Relaxed structures: I4/mmm VNi3(001) on F-43m AlAs(100)

5 cells of VNi3(001) on 4 of AlAs(100), with [2-10] along [01-1]; the film is strained by +2.9% and +2.9% in the plane and −3.0% along its normal. The learned potential PET-MAD placed the film on the substrate, for up to three pairs of terminations. DFT then relaxed up to 6 Å on each side of the interface, with the rest of the substrate held and the rest of the film rigid, and the same atoms of each slab alone.

The interface (28 Al, 28 As, 60 Ni and 20 V atoms), relaxed in r2SCAN+rVV10:
136
Lattice="0 8.0146 0 -8.0146 0 0 0 0 46.08" pbc="T T F"
As -2.001 3.984 6.623
As -6.008 7.992 6.623
Al -4.533 0.002 8.419
Al -3.483 4.006 8.415
Al -0.526 4.009 8.419
Al -7.49 8.014 8.415
As -8.011 2.005 9.732
As -4.007 2.004 9.734
As -4.003 6.012 9.732
As 0 6.012 9.734
Al -6.011 2.027 11.162
Al -2.003 1.98 11.16
Al -6.01 5.987 11.16
Al -2.004 6.035 11.162
As -6.011 0 12.572
As -2.004 0 12.572
As -6.011 4.007 12.572
As -2.004 4.007 12.572
Al -4.007 0 13.989
Al 0 0 13.989
Al -4.007 4.007 13.989
Al 0 4.007 13.989
As -4.007 2.004 15.406
As 0 2.004 15.406
As -4.007 6.011 15.406
As 0 6.011 15.406
Al -6.011 2.004 16.822
Al -2.004 2.004 16.822
Al -6.011 6.011 16.822
Al -2.004 6.011 16.822
As -6.011 0 18.239
As -2.004 0 18.239
As -6.011 4.007 18.239
As -2.004 4.007 18.239
Al -4.007 0 19.656
Al 0 0 19.656
Al -4.007 4.007 19.656
Al 0 4.007 19.656
As 0 2.004 21.02
As -4.008 6.011 21.026
As -4.008 2.004 21.101
As -0.001 6.011 21.107
Al -6.072 2.016 22.477
Al -1.944 1.993 22.478
Al -5.95 6.041 22.488
Al -2.066 5.982 22.488
As -5.996 0.034 23.899
As -6.071 4.025 23.896
As -2.021 3.974 23.9
As -1.945 7.997 23.896
Al -3.938 0.442 25.3
Al -4.079 3.566 25.3
Al -0.041 4.565 25.376
Al -7.975 7.458 25.376
As -0.001 2.004 26.052
As -4.008 6.011 26.084
Ni -4.008 2.004 27.22
Ni -7.239 0.363 27.58
V -1.712 1.122 27.564
V -6.303 2.886 27.564
Ni -0.777 3.645 27.58
Ni -5.631 5.228 27.632
V 0 6.011 27.587
Ni -2.385 6.795 27.632
V -3.154 4.362 27.718
V -4.861 7.66 27.719
Ni -3.244 0.426 29.305
Ni -5.617 1.264 29.267
Ni -0.001 2.004 29.283
Ni -2.398 2.744 29.267
Ni -4.772 3.582 29.305
Ni -7.177 4.407 29.315
Ni -1.569 5.198 29.32
Ni -6.447 6.824 29.319
Ni -0.839 7.615 29.315
Ni -4.008 6.011 29.35
V -7.22 0.414 31.038
Ni -1.604 1.201 31.029
Ni -6.412 2.807 31.029
V -0.796 3.593 31.038
Ni -3.186 4.389 31.023
Ni -0.001 6.011 31.037
Ni -4.83 7.633 31.023
V -4.008 2.004 31.072
V -5.609 5.202 31.05
V -2.407 6.82 31.05
Ni -3.206 0.401 32.753
Ni -5.611 1.202 32.753
Ni -0.001 2.004 32.753
Ni -2.405 2.805 32.753
Ni -4.809 3.607 32.753
Ni -7.214 4.408 32.753
Ni -1.603 5.21 32.753
Ni -4.008 6.011 32.753
Ni -6.412 6.812 32.753
Ni -0.802 7.614 32.753
Ni -7.214 0.401 34.477
V -1.603 1.202 34.477
Ni -4.008 2.004 34.477
V -6.412 2.805 34.477
Ni -0.802 3.607 34.477
V -3.206 4.408 34.477
Ni -5.611 5.21 34.477
V -0.001 6.011 34.477
Ni -2.405 6.812 34.477
V -4.809 7.614 34.477
Ni -3.206 0.4 36.18
Ni -5.61 1.201 36.179
Ni 0 2.003 36.18
Ni -2.404 2.804 36.179
Ni -4.809 3.606 36.18
Ni -7.213 4.407 36.179
Ni -1.603 5.209 36.18
Ni -4.007 6.01 36.179
Ni -6.412 6.812 36.18
Ni -0.801 7.613 36.179
V -7.211 0.402 37.929
Ni -1.603 1.202 37.922
V -4.005 2.005 37.929
Ni -6.412 2.805 37.922
V -0.799 3.608 37.929
Ni -3.206 4.407 37.922
V -5.608 5.21 37.929
Ni 0 6.01 37.922
V -2.402 6.814 37.929
Ni -4.809 7.613 37.922
Ni -3.204 0.399 39.51
Ni -5.609 1.202 39.51
Ni -8.013 2.002 39.51
Ni -2.403 2.805 39.51
Ni -4.807 3.605 39.51
Ni -7.211 4.408 39.51
Ni -1.601 5.208 39.51
Ni -4.006 6.011 39.51
Ni -6.41 6.811 39.51
Ni -0.8 7.614 39.51

The strained slab of I4/mmm VNi3(001) alone (60 Ni and 20 V atoms), relaxed in r2SCAN+rVV10:
80
Lattice="0 8.0146 0 -8.0146 0 0 0 0 25.6" pbc="T T F"
V -1.602 1.202 6.844
V -6.411 2.806 6.844
V -3.206 4.41 6.844
V -0.001 6.011 6.844
V -4.807 7.617 6.844
Ni -7.216 0.4 6.89
Ni -4.01 2.002 6.89
Ni -0.803 3.606 6.89
Ni -5.612 5.21 6.89
Ni -2.408 6.812 6.891
Ni -3.207 0.401 8.532
Ni -5.612 1.202 8.531
Ni -0.001 2.004 8.531
Ni -2.406 2.805 8.53
Ni -4.81 3.607 8.531
Ni -7.215 4.408 8.53
Ni -1.605 5.209 8.531
Ni -4.009 6.011 8.532
Ni -6.413 6.812 8.531
Ni -0.803 7.614 8.531
V -7.215 0.4 10.292
Ni -1.605 1.203 10.261
V -4.009 2.003 10.292
Ni -6.413 2.806 10.261
V -0.803 3.606 10.292
Ni -3.208 4.408 10.261
V -5.612 5.209 10.291
Ni -0.002 6.011 10.261
V -2.407 6.812 10.292
Ni -4.811 7.614 10.261
Ni -3.208 0.401 11.986
Ni -5.612 1.202 11.986
Ni -0.002 2.003 11.986
Ni -2.406 2.805 11.986
Ni -4.811 3.606 11.986
Ni -7.215 4.408 11.986
Ni -1.605 5.209 11.986
Ni -4.009 6.011 11.986
Ni -6.414 6.812 11.986
Ni -0.804 7.614 11.986
Ni -7.215 0.401 13.71
V -1.605 1.202 13.71
Ni -4.009 2.003 13.71
V -6.414 2.805 13.71
Ni -0.804 3.606 13.71
V -3.208 4.408 13.71
Ni -5.612 5.209 13.71
V -0.002 6.011 13.71
Ni -2.406 6.812 13.71
V -4.811 7.614 13.71
Ni -3.208 0.4 15.412
Ni -5.612 1.201 15.411
Ni -0.002 2.003 15.412
Ni -2.406 2.804 15.411
Ni -4.811 3.606 15.412
Ni -7.215 4.407 15.411
Ni -1.605 5.209 15.412
Ni -4.009 6.01 15.411
Ni -6.413 6.812 15.412
Ni -0.803 7.613 15.411
V -7.213 0.402 17.161
Ni -1.605 1.201 17.154
V -4.007 2.004 17.161
Ni -6.413 2.804 17.154
V -0.801 3.607 17.161
Ni -3.208 4.407 17.154
V -5.61 5.21 17.161
Ni -0.002 6.01 17.154
V -2.404 6.813 17.161
Ni -4.811 7.613 17.154
Ni -3.205 0.399 18.742
Ni -5.61 1.202 18.742
Ni 0 2.002 18.742
Ni -2.404 2.804 18.742
Ni -4.809 3.605 18.742
Ni -7.213 4.407 18.742
Ni -1.603 5.208 18.742
Ni -4.007 6.01 18.742
Ni -6.411 6.811 18.742
Ni -0.801 7.613 18.742

The interface (28 Al, 28 As, 60 Ni and 20 V atoms), relaxed in r2SCAN+rVV10:
136
Lattice="0 8.0146 0 -8.0146 0 0 0 0 44.8" pbc="T T F"
As -2.003 0.286 6.884
As -2.002 3.728 6.882
As -6.011 4.293 6.884
As -6.01 7.735 6.882
Al -6.008 2.007 7.06
Al -2.001 6.014 7.06
Al -4.006 4.005 8.354
Al 0 4.005 8.354
Al -8.013 8.013 8.354
Al -4.008 8.012 8.354
As -8 2 9.804
As -4.022 2.002 9.803
As -3.993 6.007 9.804
As -0.015 6.009 9.803
Al -6.011 2.004 11.216
Al -2.004 2.004 11.216
Al -6.011 6.011 11.216
Al -2.004 6.011 11.216
As -6.011 0 12.633
As -2.004 0 12.633
As -6.011 4.007 12.633
As -2.004 4.007 12.633
Al -4.007 0 14.05
Al 0 0 14.05
Al -4.007 4.007 14.05
Al 0 4.007 14.05
As -4.007 2.004 15.467
As 0 2.004 15.467
As -4.007 6.011 15.467
As 0 6.011 15.467
Al -6.011 2.004 16.883
Al -2.004 2.004 16.883
Al -6.011 6.011 16.883
Al -2.004 6.011 16.883
As -6.011 0 18.3
As -2.004 0 18.3
As -6.011 4.007 18.3
As -2.004 4.007 18.3
Al -8.007 0.027 19.693
Al -4.004 4.046 19.694
Al -0.006 3.971 19.728
Al -4.009 7.976 19.735
As -3.97 2.034 21.04
As -0.03 6.031 21.028
As -7.982 1.968 21.22
As -4.01 5.974 21.229
Al -6.124 5.922 22.545
Al -2.04 1.865 22.581
Al -5.877 2.028 22.56
Al -1.916 6.047 22.596
As -5.771 7.969 23.939
As -1.712 3.916 23.954
Al -3.173 0.165 24.181
Al -7.128 4.2 24.206
As -4.731 3.315 24.462
As -0.717 7.318 24.473
Ni -7.07 0.224 25.949
Ni -0.589 3.414 25.962
V -3.041 4.259 26.035
Ni -5.542 4.979 26.032
Ni -2.418 6.659 26.021
V -1.49 1.098 26.061
Ni -3.865 1.769 26.054
V -4.754 7.366 26.128
V -6.295 2.506 26.2
V -7.934 5.812 26.232
Ni -3.098 0.226 27.78
Ni -5.5 0.953 27.798
Ni -7.945 1.788 27.778
Ni -2.285 2.652 27.769
Ni -4.682 3.394 27.796
Ni -7.098 4.158 27.799
Ni -1.526 5.015 27.769
Ni -3.91 5.791 27.775
Ni -6.304 6.592 27.774
Ni -0.71 7.455 27.768
V -7.119 0.191 29.538
Ni -1.507 1.01 29.512
V -3.894 1.799 29.518
Ni -6.306 2.577 29.506
V -0.701 3.404 29.535
Ni -3.099 4.21 29.52
V -5.504 4.99 29.533
Ni -7.918 5.806 29.49
V -2.303 6.619 29.517
Ni -4.699 7.396 29.511
Ni -3.103 0.195 31.231
Ni -5.507 0.996 31.231
Ni -7.911 1.797 31.231
Ni -2.301 2.599 31.231
Ni -4.706 3.4 31.231
Ni -7.11 4.202 31.231
Ni -1.5 5.003 31.231
Ni -3.904 5.805 31.231
Ni -6.308 6.606 31.231
Ni -0.698 7.408 31.231
Ni -7.11 0.195 32.955
V -1.5 0.996 32.955
Ni -3.904 1.797 32.955
V -6.308 2.599 32.955
Ni -0.698 3.4 32.955
V -3.103 4.202 32.955
Ni -5.507 5.003 32.955
V -7.911 5.805 32.955
Ni -2.301 6.606 32.955
V -4.706 7.408 32.955
Ni -3.102 0.194 34.657
Ni -5.506 0.995 34.657
Ni -7.911 1.797 34.657
Ni -2.3 2.598 34.657
Ni -4.705 3.4 34.657
Ni -7.109 4.201 34.657
Ni -1.499 5.003 34.657
Ni -3.903 5.804 34.657
Ni -6.308 6.606 34.657
Ni -0.698 7.407 34.657
V -7.107 0.195 36.407
Ni -1.499 0.995 36.4
V -3.901 1.798 36.407
Ni -6.308 2.598 36.4
V -0.696 3.401 36.407
Ni -3.102 4.201 36.4
V -5.504 5.004 36.407
Ni -7.911 5.804 36.4
V -2.299 6.607 36.407
Ni -4.705 7.407 36.4
Ni -3.1 0.193 37.988
Ni -5.505 0.995 37.988
Ni -7.909 1.796 37.988
Ni -2.299 2.598 37.988
Ni -4.703 3.399 37.988
Ni -7.108 4.201 37.988
Ni -1.497 5.002 37.988
Ni -3.902 5.804 37.988
Ni -6.306 6.604 37.988
Ni -0.696 7.407 37.988

The interface (28 Al, 28 As, 60 Ni and 20 V atoms), relaxed in r2SCAN+rVV10:
136
Lattice="0 8.0146 0 -8.0146 0 0 0 0 46.08" pbc="T T F"
As -2.001 3.984 6.687
As -6.008 7.992 6.687
Al -4.533 0.002 8.483
Al -3.483 4.006 8.479
Al -0.526 4.009 8.483
Al -7.49 8.014 8.479
As -8.011 2.005 9.795
As -4.007 2.004 9.798
As -4.003 6.012 9.795
As 0 6.012 9.798
Al -6.011 2.027 11.226
Al -2.003 1.98 11.224
Al -6.01 5.987 11.224
Al -2.004 6.035 11.226
As -6.011 0 12.636
As -2.004 0 12.636
As -6.011 4.007 12.636
As -2.004 4.007 12.636
Al -4.007 0 14.053
Al 0 0 14.053
Al -4.007 4.007 14.053
Al 0 4.007 14.053
As -4.007 2.004 15.469
As 0 2.004 15.469
As -4.007 6.011 15.469
As 0 6.011 15.469
Al -6.011 2.004 16.886
Al -2.004 2.004 16.886
Al -6.011 6.011 16.886
Al -2.004 6.011 16.886
As -6.011 0 18.303
As -2.004 0 18.303
As -6.011 4.007 18.303
As -2.004 4.007 18.303
Al -4.007 0 19.72
Al 0 0 19.72
Al -4.007 4.007 19.72
Al 0 4.007 19.72
As -8.003 2.004 21.084
As -4.003 6.014 21.086
As -4.008 2 21.166
As -8.011 6.01 21.16
Al -1.935 2.016 22.534
Al -5.951 6.032 22.54
Al -2.054 5.994 22.541
Al -6.068 1.982 22.558
As -2.04 0.002 23.945
As -5.956 4.02 23.946
As -1.983 3.999 23.968
As -6.086 8 23.999
Al -4.04 0.518 25.367
Al -4.009 3.465 25.426
Al -7.948 4.484 25.393
Al -0.147 7.51 25.514
As -7.847 2.002 26.023
As -3.83 5.994 26.092
Ni -3.832 1.952 27.337
Ni -7.832 5.952 27.355
Ni -6.998 0.337 27.531
Ni -1.409 1.094 27.484
Ni -6.21 2.79 27.498
Ni -3.012 4.336 27.519
Ni -5.451 5.153 27.494
Ni -2.166 6.761 27.483
Ni -4.613 7.584 27.537
Ni -0.621 3.587 27.558
Ni -5.39 1.181 29.137
Ni -2.237 2.712 29.115
Ni -7.018 4.384 29.143
Ni -0.599 7.532 29.139
V -3.032 0.37 29.167
V -7.811 1.945 29.162
V -4.588 3.544 29.167
V -1.393 5.199 29.177
Ni -3.803 5.959 29.172
V -6.229 6.726 29.17
Ni -7.014 0.349 30.875
Ni -1.405 1.149 30.874
Ni -3.808 1.953 30.896
Ni -6.213 2.757 30.877
Ni -0.608 3.553 30.869
Ni -3.001 4.354 30.879
Ni -5.406 5.15 30.888
Ni -7.816 5.958 30.901
Ni -2.208 6.771 30.89
Ni -4.615 7.561 30.881
Ni -3.008 0.349 32.601
V -5.412 1.151 32.601
Ni -7.816 1.952 32.601
V -2.206 2.754 32.601
Ni -4.611 3.555 32.601
V -7.015 4.356 32.601
Ni -1.405 5.158 32.601
V -3.809 5.959 32.601
Ni -6.213 6.761 32.601
V -0.603 7.562 32.601
Ni -7.015 0.349 34.325
Ni -1.405 1.151 34.325
Ni -3.809 1.952 34.325
Ni -6.213 2.754 34.325
Ni -0.603 3.555 34.325
Ni -3.008 4.356 34.325
Ni -5.412 5.158 34.325
Ni -7.816 5.959 34.325
Ni -2.206 6.761 34.325
Ni -4.611 7.562 34.325
V -3.01 0.35 36.02
Ni -5.408 1.153 36.042
V -7.819 1.953 36.02
Ni -2.203 2.755 36.042
V -4.613 3.556 36.02
Ni -7.011 4.358 36.042
V -1.407 5.159 36.02
Ni -3.805 5.961 36.042
V -6.216 6.762 36.02
Ni -0.6 7.564 36.042
Ni -7.014 0.348 37.77
Ni -1.403 1.151 37.771
Ni -3.808 1.951 37.77
Ni -6.212 2.754 37.771
Ni -0.602 3.554 37.77
Ni -3.006 4.357 37.771
Ni -5.411 5.157 37.77
Ni -7.815 5.96 37.771
Ni -2.205 6.76 37.77
Ni -4.609 7.563 37.771
Ni -3.007 0.349 39.425
Ni -7.815 1.952 39.425
Ni -4.61 3.555 39.425
Ni -1.404 5.158 39.425
Ni -6.213 6.761 39.425
V -5.411 1.151 39.454
V -2.205 2.754 39.454
V -7.013 4.357 39.454
V -3.808 5.96 39.454
V -0.602 7.563 39.454

The strained slab of I4/mmm VNi3(001) alone (60 Ni and 20 V atoms), relaxed in r2SCAN+rVV10:
80
Lattice="0 8.0146 0 -8.0146 0 0 0 0 25.6" pbc="T T F"
Ni -7.007 0.347 6.848
Ni -1.397 1.149 6.848
Ni -3.801 1.95 6.848
Ni -6.206 2.752 6.848
Ni -0.595 3.553 6.848
Ni -3 4.355 6.848
Ni -5.404 5.156 6.848
Ni -7.809 5.958 6.848
Ni -2.198 6.759 6.848
Ni -4.603 7.561 6.848
Ni -5.404 1.149 8.416
Ni -2.199 2.752 8.416
Ni -7.007 4.355 8.416
Ni -3.801 5.958 8.416
Ni -0.596 7.561 8.416
V -3 0.348 8.45
V -7.809 1.951 8.45
V -4.603 3.554 8.45
V -1.397 5.157 8.45
V -6.206 6.76 8.45
Ni -7.007 0.348 10.182
Ni -1.397 1.149 10.182
Ni -3.802 1.951 10.182
Ni -6.206 2.752 10.182
Ni -0.596 3.554 10.182
Ni -3 4.355 10.182
Ni -5.404 5.157 10.182
Ni -7.809 5.958 10.182
Ni -2.199 6.76 10.182
Ni -4.603 7.561 10.182
Ni -3 0.348 11.89
V -5.405 1.149 11.89
Ni -7.809 1.951 11.89
V -2.199 2.752 11.89
Ni -4.603 3.554 11.89
V -7.008 4.355 11.89
Ni -1.397 5.157 11.89
V -3.802 5.958 11.89
Ni -6.206 6.76 11.89
V -0.596 7.561 11.89
Ni -7.008 0.348 13.614
Ni -1.397 1.149 13.614
Ni -3.802 1.951 13.614
Ni -6.206 2.752 13.614
Ni -0.596 3.554 13.614
Ni -3 4.355 13.614
Ni -5.405 5.157 13.614
Ni -7.809 5.958 13.614
Ni -2.199 6.76 13.614
Ni -4.603 7.561 13.614
V -3.003 0.349 15.309
Ni -5.401 1.151 15.331
V -7.811 1.952 15.309
Ni -2.195 2.754 15.331
V -4.606 3.555 15.309
Ni -7.004 4.357 15.331
V -1.4 5.158 15.309
Ni -3.798 5.96 15.331
V -6.209 6.761 15.309
Ni -0.592 7.563 15.331
Ni -7.006 0.347 17.059
Ni -1.396 1.15 17.06
Ni -3.801 1.95 17.059
Ni -6.205 2.753 17.06
Ni -0.595 3.552 17.059
Ni -2.999 4.356 17.06
Ni -5.404 5.155 17.059
Ni -7.808 5.958 17.06
Ni -2.198 6.758 17.059
Ni -4.602 7.561 17.06
Ni -2.999 0.348 18.714
V -5.403 1.15 18.742
Ni -7.808 1.951 18.714
V -2.197 2.753 18.742
Ni -4.602 3.554 18.714
V -7.006 4.356 18.742
Ni -1.396 5.157 18.714
V -3.8 5.959 18.742
Ni -6.205 6.76 18.714
V -0.594 7.562 18.742
